Relaxed structures from a DFT study of these cases:
- tetrakis(dimethylamido)hafnium adsorbed on a full inhibitor layer of butanethiol (bound by BuSH → C4H9S* + ½ H2; 5.6 per nm²) on bare Cu(110)
- the reaction [C4H9S]* + Hf(NMe2)4 → NMe2* + [C4H9S]Hf(NMe2)3 (Hf(NMe2)4 = tetrakis(dimethylamido)hafnium) at a full inhibitor layer of butanethiol (bound by BuSH → C4H9S* + ½ H2; 5.6 per nm²) on bare Cu(110)
- the reaction Hf(NMe2)4 → C8H23HfN4* + H* (by C-H scission; Hf(NMe2)4 = tetrakis(dimethylamido)hafnium) at a full inhibitor layer of butanethiol (bound by BuSH → C4H9S* + ½ H2; 5.6 per nm²) on bare Cu(110)
- the reaction Hf(NMe2)4 → Hf(NMe2)3* + NMe2* (Hf(NMe2)4 = tetrakis(dimethylamido)hafnium) at a full inhibitor layer of butanethiol (bound by BuSH → C4H9S* + ½ H2; 5.6 per nm²) on bare Cu(110)
- tetrakis(dimethylamido)hafnium adsorbed on a full inhibitor layer of butanethiol (bound by BuSH → C4H9S* + ½ H2; 5.6 per nm²), less one molecule per cell, on bare Cu(110)
- the reaction Hf(NMe2)4 → C8H23HfN4* + H* (by C-H scission; Hf(NMe2)4 = tetrakis(dimethylamido)hafnium) at a full inhibitor layer of butanethiol (bound by BuSH → C4H9S* + ½ H2; 5.6 per nm²), less one molecule per cell, on bare Cu(110)
- the reaction [C4H9S]* + Hf(NMe2)4 → NMe2* + [C4H9S]Hf(NMe2)3 (Hf(NMe2)4 = tetrakis(dimethylamido)hafnium) at a full inhibitor layer of butanethiol (bound by BuSH → C4H9S* + ½ H2; 5.6 per nm²), less one molecule per cell, on bare Cu(110)
- the reaction Hf(NMe2)4 → Hf(NMe2)3* + NMe2* (Hf(NMe2)4 = tetrakis(dimethylamido)hafnium) at a full inhibitor layer of butanethiol (bound by BuSH → C4H9S* + ½ H2; 5.6 per nm²), less one molecule per cell, on bare Cu(110)

They can include metastable forms and reference structures, such as a clean host or a free molecule. Learned potentials proposed many of the starting structures, and made any amorphous part.

A slab (C32Cu72H78HfN4S6), relaxed in r2SCAN+rVV10 with the first 24 atoms held:
193
Lattice="10.07 0 0 0 10.6809 0 0 0 32.5" pbc="T T F"
Cu 1.259 1.78 6
Cu 3.776 1.78 6
Cu 6.294 1.78 6
Cu 8.811 1.78 6
Cu 1.259 5.34 6
Cu 3.776 5.34 6
Cu 6.294 5.34 6
Cu 8.811 5.34 6
Cu 1.259 8.901 6
Cu 3.776 8.901 6
Cu 6.294 8.901 6
Cu 8.811 8.901 6
Cu 0 0 7.259
Cu 2.518 0 7.259
Cu 5.035 0 7.259
Cu 7.552 0 7.259
Cu 0 3.56 7.259
Cu 2.518 3.56 7.259
Cu 5.035 3.56 7.259
Cu 7.552 3.56 7.259
Cu 0 7.121 7.259
Cu 2.518 7.121 7.259
Cu 5.035 7.121 7.259
Cu 7.552 7.121 7.259
Cu 1.256 1.774 8.497
Cu 3.781 1.773 8.485
Cu 6.291 1.774 8.498
Cu 8.816 1.772 8.484
Cu 1.268 5.345 8.484
Cu 6.303 5.344 8.486
Cu 3.77 5.35 8.501
Cu 8.804 5.351 8.5
Cu 1.252 8.902 8.516
Cu 3.781 8.897 8.495
Cu 6.286 8.903 8.519
Cu 8.815 8.897 8.494
Cu 0.003 3.555 9.747
Cu 2.522 3.563 9.785
Cu 5.037 3.553 9.751
Cu 7.558 3.562 9.786
Cu 0.004 7.136 9.785
Cu 2.511 7.128 9.789
Cu 5.04 7.134 9.787
Cu 7.544 7.129 9.79
Cu 2.515 10.668 9.754
Cu 5.034 10.671 9.817
Cu 7.549 10.668 9.756
Cu 10.069 10.669 9.813
Cu 1.281 1.783 11.018
Cu 3.757 1.789 10.97
Cu 6.316 1.785 11.02
Cu 8.793 1.787 10.967
Cu 1.221 5.322 10.973
Cu 3.832 5.337 11.008
Cu 6.258 5.317 10.976
Cu 8.865 5.341 11.006
Cu 3.749 8.884 11.024
Cu 8.782 8.883 11.023
Cu 1.273 8.916 11.087
Cu 6.306 8.917 11.095
Cu 2.538 0.031 12.162
Cu 7.574 0.033 12.166
Cu 0.022 3.505 12.221
Cu 5.057 3.5 12.233
Cu 2.537 3.641 12.292
Cu 7.575 3.642 12.3
Cu 2.556 6.999 12.251
Cu 7.587 6.997 12.252
Cu 5.072 7.146 12.28
Cu 0.037 7.153 12.279
Cu 0.002 0.034 12.384
Cu 5.039 0.043 12.393
S 4.476 1.909 13.711
S 9.468 1.911 13.681
S 2.273 5.348 13.777
S 7.298 5.35 13.783
S 0.102 8.848 13.772
S 5.142 8.845 13.764
H 2.448 8.446 14.285
H 7.481 8.435 14.296
H 9.571 4.918 14.525
H 4.534 4.897 14.552
H 1.539 1.569 14.759
H 6.619 1.577 14.794
C 1.616 8.906 14.825
C 6.646 8.895 14.831
C 3.648 5.349 15.007
C 8.693 5.375 14.988
H 1.868 9.963 14.964
H 6.9 9.951 14.976
C 0.577 1.964 15.101
C 5.652 1.961 15.134
H 3.882 6.396 15.212
H 8.93 6.426 15.168
H 0.727 3.019 15.34
H 5.792 3.016 15.38
H 4.931 0.141 16.02
H 9.89 0.161 15.99
H 3.002 3.564 15.991
H 8.083 3.611 16.038
H 6.17 7.147 15.973
H 1.161 7.163 15.985
C 1.392 8.221 16.161
C 6.405 8.203 16.16
C 0.03 1.195 16.287
C 5.109 1.181 16.317
C 3.207 4.609 16.254
C 8.294 4.662 16.267
H 4.131 1.588 16.596
H 9.138 1.629 16.584
H 2.256 5.031 16.601
H 7.356 5.09 16.64
H 3.466 7.867 16.601
H 8.479 7.864 16.602
H 5.525 8.639 16.646
H 0.515 8.657 16.653
H 0.211 4.279 16.991
H 5.17 4.238 17.068
C 2.605 8.341 17.08
C 7.607 8.306 17.093
H 1.945 0.782 17.172
H 7.027 0.836 17.226
H 2.873 9.399 17.193
H 7.857 9.363 17.251
C 4.213 4.656 17.4
C 9.359 4.743 17.356
C 0.986 1.218 17.475
C 6.049 1.235 17.518
H 9.606 5.794 17.553
H 1.197 2.258 17.748
H 4.415 5.7 17.671
H 6.219 2.283 17.794
H 3.452 2.859 18.337
H 7.072 6.581 18.296
H 8.54 3.057 18.443
H 2.094 6.667 18.366
C 7.363 7.626 18.432
H 0.183 10.122 18.42
C 2.365 7.724 18.45
H 5.37 10.094 18.483
C 3.7 3.887 18.611
C 8.907 4.067 18.643
C 0.431 0.473 18.679
C 5.518 0.47 18.722
H 9.585 0.947 19.042
H 2.79 4.348 19.007
H 6.564 8.118 18.993
H 1.548 8.232 18.969
H 4.555 0.871 19.051
H 8.097 4.629 19.114
H 8.256 7.642 19.061
H 3.254 7.789 19.084
H 4.432 3.849 19.418
H 9.716 3.988 19.372
H 1.143 0.449 19.508
H 6.208 0.527 19.566
H 5.32 5.873 19.935
H 8.257 9.842 20.218
H 9.956 6.659 20.304
H 6.588 3.734 20.463
H 0.959 5.299 20.631
H 9.649 8.981 20.891
C 5.402 6.076 21.013
C 0.555 6.228 21.061
H 5.352 7.16 21.142
H 1.401 6.922 21.186
C 8.729 9.508 21.155
H 6.034 9.64 21.405
C 6.673 4.101 21.497
H 4.513 5.637 21.494
N 6.628 5.546 21.572
H 9.016 10.414 21.712
H 7.616 3.722 21.902
N 7.847 8.663 21.924
H 5.849 3.643 22.067
N 9.925 5.989 22.304
C 6.631 9.363 22.289
Hf 8.027 6.708 22.494
H 6.843 10.29 22.842
H 1.027 4.333 22.9
H 5.999 8.739 22.931
C 0.694 5.315 23.27
H 1.603 5.896 23.494
H 0.152 5.159 24.204
H 5.994 5.149 24.416
N 7.54 6.554 24.456
H 9.016 8.008 24.828
C 6.538 5.766 25.133
C 8.274 7.409 25.368
H 5.809 6.401 25.658
H 6.984 5.1 25.887
H 7.612 8.108 25.9
H 8.817 6.827 26.128

A slab (C32Cu72H78HfN4S6), relaxed in r2SCAN+rVV10 with the first 24 atoms held:
193
Lattice="10.07 0 0 0 10.6809 0 0 0 32.5" pbc="T T F"
Cu 1.259 1.78 6
Cu 3.776 1.78 6
Cu 6.294 1.78 6
Cu 8.811 1.78 6
Cu 1.259 5.34 6
Cu 3.776 5.34 6
Cu 6.294 5.34 6
Cu 8.811 5.34 6
Cu 1.259 8.901 6
Cu 3.776 8.901 6
Cu 6.294 8.901 6
Cu 8.811 8.901 6
Cu 0 0 7.259
Cu 2.518 0 7.259
Cu 5.035 0 7.259
Cu 7.552 0 7.259
Cu 0 3.56 7.259
Cu 2.518 3.56 7.259
Cu 5.035 3.56 7.259
Cu 7.552 3.56 7.259
Cu 0 7.121 7.259
Cu 2.518 7.121 7.259
Cu 5.035 7.121 7.259
Cu 7.552 7.121 7.259
Cu 1.256 1.774 8.497
Cu 3.78 1.773 8.482
Cu 6.291 1.773 8.496
Cu 8.816 1.773 8.482
Cu 1.268 5.345 8.485
Cu 6.302 5.345 8.484
Cu 3.769 5.351 8.501
Cu 8.804 5.351 8.501
Cu 1.252 8.902 8.52
Cu 3.78 8.896 8.495
Cu 6.286 8.902 8.518
Cu 8.816 8.897 8.494
Cu 0.002 3.554 9.749
Cu 5.037 3.554 9.748
Cu 2.521 3.564 9.786
Cu 7.556 3.563 9.783
Cu 0.005 7.135 9.788
Cu 2.51 7.128 9.792
Cu 5.04 7.136 9.788
Cu 7.545 7.129 9.788
Cu 2.513 10.667 9.757
Cu 5.032 10.669 9.813
Cu 7.548 10.667 9.755
Cu 10.069 10.67 9.814
Cu 1.28 1.785 11.016
Cu 3.757 1.79 10.961
Cu 6.315 1.784 11.014
Cu 8.792 1.789 10.96
Cu 1.222 5.316 10.975
Cu 3.829 5.336 11.008
Cu 6.256 5.317 10.974
Cu 8.864 5.336 11.009
Cu 3.745 8.885 11.025
Cu 8.782 8.887 11.023
Cu 1.271 8.92 11.099
Cu 6.305 8.921 11.096
Cu 2.54 0.041 12.17
Cu 7.574 0.04 12.167
Cu 0.025 3.499 12.232
Cu 5.059 3.499 12.231
Cu 7.587 7.006 12.245
Cu 2.542 3.637 12.306
Cu 7.576 3.629 12.296
Cu 2.55 6.995 12.254
Cu 0.035 7.145 12.279
Cu 5.068 7.144 12.277
Cu 5.037 0.049 12.385
Cu 0.004 0.05 12.388
S 4.403 1.913 13.69
S 9.452 1.915 13.694
S 2.236 5.347 13.781
S 7.283 5.35 13.756
S 0.093 8.85 13.752
S 5.123 8.85 13.751
H 2.427 8.46 14.33
H 7.461 8.462 14.314
H 9.542 4.945 14.562
H 4.505 4.971 14.567
H 6.505 1.581 14.841
C 6.609 8.895 14.844
H 1.484 1.598 14.853
C 1.573 8.897 14.854
C 3.599 5.382 15.022
C 8.637 5.366 15.008
H 1.805 9.953 15.027
H 6.841 9.951 15.022
C 5.525 1.95 15.159
C 0.5 1.961 15.166
H 3.791 6.435 15.239
H 8.839 6.416 15.233
H 0.613 3.014 15.438
H 5.644 3 15.433
H 6.154 7.108 15.935
H 4.767 0.107 15.962
H 9.827 0.115 15.974
H 8.039 3.547 15.966
H 3.042 3.564 16.011
H 1.12 7.113 15.95
C 6.348 8.167 16.15
C 8.189 4.6 16.237
C 1.302 8.175 16.161
C 4.949 1.135 16.302
C 9.991 1.147 16.307
C 3.194 4.619 16.269
H 7.207 4.977 16.547
H 3.969 1.542 16.578
H 9.002 1.542 16.566
H 2.224 4.992 16.619
H 0.381 8.566 16.606
H 5.436 8.564 16.61
H 3.366 7.933 16.712
H 8.412 7.884 16.672
H 0.057 4.302 17.146
H 5.177 4.339 17.064
C 7.508 8.293 17.132
H 6.844 0.731 17.231
C 2.445 8.319 17.16
H 1.806 0.777 17.273
H 7.717 9.353 17.316
C 4.213 4.735 17.4
C 9.143 4.697 17.422
H 2.627 9.382 17.355
C 5.864 1.126 17.523
C 0.816 1.163 17.543
H 4.384 5.793 17.631
H 9.3 5.751 17.683
H 0.973 2.199 17.865
H 6.039 2.157 17.855
H 1.991 6.529 18.288
H 6.997 6.53 18.286
H 5.078 9.962 18.345
H 3.555 2.945 18.434
H 8.468 2.879 18.383
H 0.065 9.991 18.381
C 2.161 7.593 18.468
C 7.232 7.585 18.451
C 8.594 3.938 18.623
C 0.236 0.345 18.689
C 5.296 0.302 18.67
C 3.758 3.997 18.651
H 7.611 4.326 18.91
H 4.361 0.733 19.04
H 9.345 0.754 19.014
H 2.837 4.431 19.047
H 1.265 7.989 18.953
H 6.379 8.032 18.97
H 8.092 7.63 19.124
H 2.992 7.682 19.173
H 4.51 4.037 19.442
H 5.992 0.243 19.509
H 9.243 4.013 19.498
H 0.901 0.331 19.555
H 0.807 5.421 20
H 1.12 2.949 20.2
H 6.102 5.77 20.459
H 7.853 2.434 20.79
C 0.863 5.457 21.1
H 6.089 4.168 21.215
C 1.143 3.086 21.294
H 8.113 0.805 21.423
C 6.152 5.24 21.423
H 1.915 5.649 21.362
H 0.275 6.321 21.425
H 6.511 1.562 21.549
H 7.504 7.578 21.538
C 7.593 1.757 21.615
H 2.201 3.181 21.581
N 0.373 4.238 21.708
H 0.749 2.175 21.752
H 5.249 5.517 21.989
N 7.363 5.551 22.148
C 7.457 6.964 22.45
Hf 8.744 4.204 22.836
N 7.967 2.329 22.892
H 8.353 7.176 23.042
H 6.589 7.315 23.032
H 8.229 0.487 23.896
C 7.684 1.438 23.994
H 6.613 1.193 24.053
H 1.28 4.961 24.58
N 9.271 4.794 24.699
H 7.979 1.897 24.939
H 7.208 4.773 25.12
C 0.474 5.117 25.299
C 8.162 5.007 25.609
H 0.509 6.166 25.632
H 8.106 6.053 25.948
H 0.679 4.493 26.181
H 8.236 4.373 26.504

A slab (C24Cu72H54S6), relaxed in r2SCAN+rVV10 with the first 24 atoms held:
156
Lattice="10.07 0 0 0 10.6809 0 0 0 27.5" pbc="T T F"
Cu 1.259 1.78 6
Cu 3.776 1.78 6
Cu 6.294 1.78 6
Cu 8.811 1.78 6
Cu 1.259 5.34 6
Cu 3.776 5.34 6
Cu 6.294 5.34 6
Cu 8.811 5.34 6
Cu 1.259 8.901 6
Cu 3.776 8.901 6
Cu 6.294 8.901 6
Cu 8.811 8.901 6
Cu 0 0 7.259
Cu 2.518 0 7.259
Cu 5.035 0 7.259
Cu 7.552 0 7.259
Cu 0 3.56 7.259
Cu 2.518 3.56 7.259
Cu 5.035 3.56 7.259
Cu 7.552 3.56 7.259
Cu 0 7.121 7.259
Cu 2.518 7.121 7.259
Cu 5.035 7.121 7.259
Cu 7.552 7.121 7.259
Cu 1.256 1.772 8.499
Cu 3.781 1.772 8.484
Cu 6.291 1.772 8.499
Cu 8.816 1.772 8.484
Cu 1.268 5.345 8.484
Cu 6.303 5.345 8.484
Cu 3.77 5.35 8.499
Cu 8.805 5.35 8.499
Cu 1.252 8.904 8.52
Cu 3.781 8.899 8.495
Cu 6.287 8.903 8.52
Cu 8.816 8.899 8.495
Cu 0.004 3.553 9.748
Cu 5.039 3.553 9.748
Cu 2.523 3.561 9.782
Cu 7.558 3.561 9.782
Cu 0.005 7.136 9.783
Cu 2.512 7.13 9.79
Cu 5.04 7.136 9.783
Cu 7.547 7.13 9.79
Cu 0.001 10.671 9.819
Cu 2.515 10.668 9.756
Cu 5.036 10.671 9.819
Cu 7.55 10.668 9.756
Cu 1.283 1.785 11.021
Cu 3.759 1.79 10.969
Cu 6.318 1.785 11.021
Cu 8.794 1.79 10.969
Cu 1.224 5.319 10.971
Cu 3.832 5.337 11.003
Cu 6.259 5.32 10.971
Cu 8.867 5.337 11.003
Cu 3.75 8.884 11.024
Cu 8.785 8.884 11.024
Cu 1.273 8.916 11.099
Cu 6.308 8.915 11.099
Cu 2.546 0.033 12.163
Cu 7.581 0.033 12.163
Cu 0.028 3.507 12.228
Cu 5.063 3.507 12.228
Cu 2.544 3.641 12.29
Cu 7.579 3.642 12.29
Cu 2.553 6.993 12.253
Cu 7.588 6.993 12.253
Cu 0.036 7.139 12.273
Cu 5.071 7.139 12.273
Cu 0.011 0.048 12.394
Cu 5.046 0.048 12.393
S 4.497 1.916 13.706
S 9.532 1.916 13.706
S 0.112 8.842 13.747
S 5.147 8.842 13.747
S 2.276 5.34 13.781
S 7.312 5.339 13.781
H 2.443 8.425 14.318
H 7.478 8.424 14.318
H 4.561 4.955 14.514
H 9.596 4.953 14.514
H 1.611 1.59 14.775
H 6.646 1.59 14.775
C 1.596 8.874 14.844
C 6.631 8.874 14.844
C 3.671 5.38 14.986
C 8.707 5.379 14.985
H 1.843 9.927 15.013
H 6.879 9.927 15.014
C 0.647 1.974 15.121
C 5.681 1.974 15.121
H 3.877 6.435 15.181
H 8.915 6.434 15.18
H 0.787 3.03 15.366
H 5.821 3.03 15.366
H 1.119 7.1 15.942
H 6.152 7.1 15.942
H 4.944 0.158 16
H 9.979 0.159 16.001
H 3.152 3.578 16.024
H 8.184 3.579 16.026
C 1.322 8.157 16.153
C 6.356 8.157 16.153
C 0.108 1.194 16.304
C 5.143 1.193 16.304
C 3.299 4.639 16.256
C 8.333 4.641 16.257
H 4.175 1.612 16.602
H 9.21 1.613 16.602
H 2.333 5.013 16.617
H 7.369 5.016 16.618
H 0.412 8.566 16.606
H 5.447 8.567 16.607
H 3.381 7.857 16.686
H 8.415 7.852 16.687
H 0.27 4.42 17.004
H 5.305 4.421 17.005
C 2.478 8.273 17.142
C 7.512 8.272 17.142
H 2.032 0.812 17.183
H 7.067 0.81 17.182
H 2.695 9.332 17.325
H 7.732 9.33 17.325
C 4.339 4.796 17.36
C 9.375 4.796 17.361
C 1.062 1.216 17.494
C 6.097 1.215 17.494
H 4.486 5.861 17.572
H 9.523 5.861 17.572
H 1.248 2.255 17.792
H 6.283 2.254 17.792
H 1.981 6.508 18.298
H 7.011 6.508 18.299
H 3.8 2.999 18.448
H 8.834 3 18.449
H 0.326 10.069 18.391
H 5.36 10.068 18.39
C 2.189 7.569 18.46
C 7.222 7.568 18.461
C 3.942 4.066 18.637
C 8.977 4.067 18.637
C 0.525 0.423 18.678
C 5.56 0.422 18.677
H 4.621 0.848 19.041
H 9.656 0.848 19.041
H 3.001 4.456 19.034
H 8.037 4.459 19.035
H 1.316 8.002 18.956
H 6.351 8.004 18.956
H 3.033 7.641 19.15
H 8.067 7.639 19.15
H 4.701 4.17 19.415
H 9.737 4.17 19.415
H 1.23 0.41 19.511
H 6.266 0.408 19.51

A slab (C28Cu72H69HfN4S5), relaxed in r2SCAN+rVV10 with the first 24 atoms held:
179
Lattice="10.07 0 0 0 10.6809 0 0 0 32.5" pbc="T T F"
Cu 1.259 1.78 6
Cu 3.776 1.78 6
Cu 6.294 1.78 6
Cu 8.811 1.78 6
Cu 1.259 5.34 6
Cu 3.776 5.34 6
Cu 6.294 5.34 6
Cu 8.811 5.34 6
Cu 1.259 8.901 6
Cu 3.776 8.901 6
Cu 6.294 8.901 6
Cu 8.811 8.901 6
Cu 0 0 7.259
Cu 2.518 0 7.259
Cu 5.035 0 7.259
Cu 7.552 0 7.259
Cu 0 3.56 7.259
Cu 2.518 3.56 7.259
Cu 5.035 3.56 7.259
Cu 7.552 3.56 7.259
Cu 0 7.121 7.259
Cu 2.518 7.121 7.259
Cu 5.035 7.121 7.259
Cu 7.552 7.121 7.259
Cu 1.257 1.773 8.502
Cu 3.777 1.771 8.494
Cu 6.294 1.777 8.496
Cu 8.814 1.779 8.491
Cu 1.266 5.34 8.479
Cu 3.769 5.348 8.501
Cu 6.302 5.339 8.486
Cu 8.807 5.34 8.494
Cu 1.252 8.903 8.521
Cu 3.778 8.898 8.496
Cu 6.29 8.906 8.503
Cu 8.817 8.905 8.488
Cu 5.033 3.549 9.745
Cu 7.553 0.004 9.753
Cu 0.004 3.547 9.757
Cu 2.525 3.555 9.776
Cu 7.552 3.562 9.798
Cu 2.497 7.118 9.798
Cu 5.039 7.137 9.773
Cu 7.562 7.119 9.771
Cu 10.068 7.134 9.773
Cu 0.001 10.678 9.813
Cu 2.514 10.675 9.757
Cu 5.033 10.677 9.793
Cu 1.291 1.782 11.035
Cu 8.783 1.792 10.989
Cu 1.21 5.326 10.966
Cu 8.858 5.333 11.004
Cu 3.827 5.368 10.997
Cu 6.261 5.362 10.967
Cu 3.73 8.858 10.999
Cu 6.336 8.881 11.019
Cu 8.786 8.89 11.012
Cu 3.789 1.782 11.068
Cu 6.292 1.791 11.071
Cu 1.268 8.91 11.092
Cu 2.554 0.021 12.162
Cu 7.55 0.021 12.163
Cu 0.01 3.509 12.237
Cu 2.535 3.639 12.23
Cu 5.041 3.564 12.156
Cu 7.543 3.673 12.318
Cu 2.559 6.954 12.302
Cu 7.581 7.002 12.252
Cu 0.03 7.138 12.251
Cu 5.069 7.223 12.303
Cu 5.049 10.615 12.266
Cu 10.063 0.043 12.373
S 9.497 1.904 13.702
S 0.106 8.842 13.721
S 2.362 5.23 13.821
S 7.325 5.388 13.825
S 5.083 8.965 13.805
H 4.913 3.512 14.096
H 2.466 8.448 14.131
H 7.462 8.668 14.211
H 9.675 5.172 14.395
H 1.621 1.506 14.621
C 1.651 8.875 14.721
C 6.634 9.078 14.795
H 3.498 2.827 14.888
C 8.789 5.51 14.94
H 4.463 5.732 14.945
H 1.901 9.926 14.898
H 6.831 10.144 14.948
C 0.699 1.921 15.041
C 4.286 3.578 15.013
H 6.587 2.012 15.062
C 3.69 4.97 15.081
H 8.921 6.576 15.147
H 0.891 2.97 15.282
H 5.236 1.091 15.734
H 1.225 7.082 15.802
C 5.931 1.914 15.934
H 6.403 7.279 15.942
H 10.058 0.118 15.971
H 8.492 3.663 15.999
C 1.49 8.122 16.025
H 3.207 5.137 16.05
C 6.499 8.358 16.125
C 5.179 3.214 16.188
C 8.605 4.729 16.227
C 0.239 1.145 16.26
H 3.569 7.677 16.303
H 5.893 4.024 16.357
H 8.615 8.403 16.5
H 9.382 1.586 16.645
H 0.657 8.546 16.597
H 5.577 8.675 16.623
H 0.633 4.638 16.722
H 7.673 5.043 16.713
H 6.548 1.635 16.792
C 2.762 8.159 16.862
H 2.218 0.675 16.955
C 7.689 8.631 17.039
H 3.075 9.201 17.002
H 4.577 3.134 17.102
C 9.764 4.95 17.196
C 1.307 1.141 17.35
H 7.73 9.705 17.265
H 9.868 6.023 17.388
H 1.578 2.175 17.595
H 2.307 6.435 18.093
H 7.655 6.755 18.118
H 5.502 10.376 18.14
H 4.3 0.989 18.238
H 5.041 5.337 18.176
C 2.582 7.486 18.214
C 7.621 7.826 18.328
H 9.466 3.138 18.358
H 0.59 10.058 18.386
H 2.904 4.113 18.519
C 9.569 4.215 18.514
C 0.856 0.414 18.609
C 4.778 0.188 18.805
H 3.5 7.521 18.805
H 1.791 7.968 18.795
H 6.688 8.024 18.864
H 10.044 0.894 19.042
H 8.661 4.553 19.022
H 8.451 8.061 19
H 4.01 10.12 19.058
H 0.34 4.377 19.192
C 5.293 5.139 19.229
H 6.378 5.028 19.292
H 1.639 0.402 19.371
C 3.195 4.029 19.58
N 4.632 3.955 19.73
H 5.013 6.041 19.799
N 5.407 0.718 19.989
H 2.712 3.13 19.98
H 2.765 4.898 20.102
H 6.889 9.906 20.297
C 6.029 10.37 20.8
Hf 5.467 2.516 20.91
H 9.388 2.871 20.962
H 8.475 1.36 21.059
H 5.319 9.57 21.06
C 8.59 2.348 21.509
N 7.344 3.078 21.462
H 8.201 5.017 21.455
H 6.395 0.108 21.749
H 3.07 0.802 21.664
C 7.471 4.412 22.014
H 6.514 4.947 21.97
H 8.944 2.21 22.543
N 4.252 2.299 22.541
C 3.113 1.406 22.574
H 2.161 1.955 22.658
H 7.791 4.396 23.067
H 3.162 0.716 23.43
H 5.228 3.729 23.734
C 4.363 3.061 23.765
H 3.47 3.679 23.946
H 4.486 2.407 24.643

A slab (C28Cu72H69HfN4S5), relaxed in r2SCAN+rVV10 with the first 24 atoms held:
179
Lattice="10.07 0 0 0 10.6809 0 0 0 32.5" pbc="T T F"
Cu 1.259 1.78 6
Cu 3.776 1.78 6
Cu 6.294 1.78 6
Cu 8.811 1.78 6
Cu 1.259 5.34 6
Cu 3.776 5.34 6
Cu 6.294 5.34 6
Cu 8.811 5.34 6
Cu 1.259 8.901 6
Cu 3.776 8.901 6
Cu 6.294 8.901 6
Cu 8.811 8.901 6
Cu 0 0 7.259
Cu 2.518 0 7.259
Cu 5.035 0 7.259
Cu 7.552 0 7.259
Cu 0 3.56 7.259
Cu 2.518 3.56 7.259
Cu 5.035 3.56 7.259
Cu 7.552 3.56 7.259
Cu 0 7.121 7.259
Cu 2.518 7.121 7.259
Cu 5.035 7.121 7.259
Cu 7.552 7.121 7.259
Cu 1.256 1.774 8.501
Cu 3.776 1.772 8.495
Cu 6.293 1.778 8.497
Cu 8.814 1.78 8.49
Cu 1.266 5.341 8.477
Cu 3.768 5.348 8.504
Cu 6.301 5.339 8.488
Cu 8.806 5.34 8.495
Cu 1.252 8.903 8.521
Cu 3.777 8.897 8.496
Cu 6.29 8.905 8.503
Cu 8.816 8.904 8.489
Cu 5.032 3.55 9.747
Cu 7.551 0.005 9.754
Cu 0.002 3.549 9.754
Cu 2.521 3.556 9.778
Cu 7.549 3.562 9.803
Cu 2.496 7.118 9.798
Cu 5.036 7.136 9.776
Cu 7.56 7.119 9.775
Cu 10.066 7.133 9.774
Cu 2.513 10.676 9.757
Cu 5.033 10.677 9.794
Cu 10.069 10.678 9.809
Cu 1.286 1.783 11.033
Cu 8.778 1.79 10.986
Cu 1.205 5.326 10.967
Cu 8.851 5.333 11.008
Cu 3.823 5.367 11.002
Cu 6.257 5.361 10.973
Cu 3.725 8.861 10.998
Cu 6.333 8.881 11.02
Cu 8.783 8.892 11.012
Cu 3.787 1.781 11.066
Cu 6.29 1.792 11.076
Cu 1.265 8.909 11.089
Cu 2.548 0.025 12.16
Cu 7.544 0.02 12.165
Cu 0.009 3.511 12.233
Cu 2.535 3.633 12.234
Cu 5.039 3.562 12.159
Cu 7.544 3.665 12.332
Cu 2.555 6.958 12.302
Cu 7.577 7.005 12.256
Cu 0.026 7.139 12.251
Cu 5.065 7.228 12.304
Cu 5.044 10.616 12.267
Cu 10.057 0.047 12.366
S 9.492 1.914 13.702
S 0.097 8.85 13.714
S 2.394 5.231 13.821
S 7.351 5.387 13.833
S 5.081 8.969 13.811
H 4.943 3.499 14.114
H 2.46 8.465 14.11
H 7.459 8.661 14.214
H 9.7 5.161 14.406
H 1.609 1.532 14.641
C 1.647 8.891 14.705
C 6.633 9.075 14.799
H 3.52 2.839 14.912
C 8.816 5.513 14.945
H 4.509 5.737 14.918
H 1.895 9.944 14.878
C 4.314 3.586 15.028
H 6.836 10.14 14.952
C 0.679 1.936 15.056
H 6.607 1.999 15.118
C 3.731 4.984 15.074
H 8.955 6.58 15.138
H 0.862 2.985 15.306
H 5.24 1.101 15.789
H 1.222 7.102 15.791
H 6.4 7.278 15.949
H 10.026 0.125 15.96
C 5.941 1.921 15.984
H 8.503 3.681 16.025
H 3.257 5.174 16.044
C 1.497 8.14 16.009
C 6.498 8.356 16.13
C 5.2 3.232 16.213
C 8.622 4.749 16.241
C 0.214 1.147 16.264
H 3.575 7.678 16.258
H 5.92 4.038 16.372
H 8.613 8.383 16.511
H 0.675 8.571 16.592
H 5.577 8.677 16.628
H 9.36 1.588 16.654
H 7.689 5.074 16.718
H 0.648 4.663 16.751
C 2.78 8.167 16.829
H 6.546 1.646 16.853
H 2.184 0.639 16.957
C 7.689 8.63 17.043
H 3.105 9.206 16.963
H 4.593 3.172 17.126
C 9.774 4.971 17.218
H 7.742 9.707 17.25
C 1.281 1.118 17.355
H 9.873 6.044 17.416
H 1.569 2.147 17.607
H 2.308 6.452 18.063
H 5.143 5.381 18.244
H 7.639 6.774 18.158
C 2.613 7.494 18.182
H 5.463 10.318 18.225
H 4.233 0.908 18.251
C 7.611 7.849 18.347
H 9.467 3.151 18.36
H 0.532 10.043 18.382
H 2.951 4.157 18.453
C 9.571 4.225 18.53
C 0.816 0.393 18.61
C 4.689 0.113 18.845
H 3.544 7.504 18.753
H 1.847 7.995 18.782
H 6.677 8.062 18.876
H 10.011 0.887 19.04
H 8.66 4.559 19.036
H 8.44 8.092 19.017
H 3.921 10.033 19.047
H 0.338 4.377 19.215
C 5.322 5.168 19.31
H 1.595 0.367 19.376
C 3.194 4.076 19.526
H 6.398 5.046 19.451
N 4.621 3.983 19.749
H 2.68 3.187 19.911
H 5.006 6.062 19.871
H 2.755 4.955 20.023
N 5.234 0.65 20.067
H 6.702 9.838 20.431
H 8.226 1.265 20.71
Hf 5.31 2.475 20.929
H 9.233 2.711 20.852
C 5.835 10.315 20.909
H 5.119 9.522 21.173
C 8.419 2.146 21.327
N 7.223 2.948 21.459
H 8.214 4.794 21.754
H 6.191 0.071 21.855
C 7.465 4.146 22.236
H 8.793 1.8 22.304
H 6.548 4.737 22.34
N 4.036 2.465 22.529
H 3.631 0.407 22.608
H 4.128 4.561 22.688
C 3.363 1.331 23.123
H 2.267 1.436 23.066
C 3.664 3.701 23.184
H 2.574 3.861 23.155
H 7.828 3.919 23.249
H 3.618 1.212 24.187
H 3.968 3.721 24.241
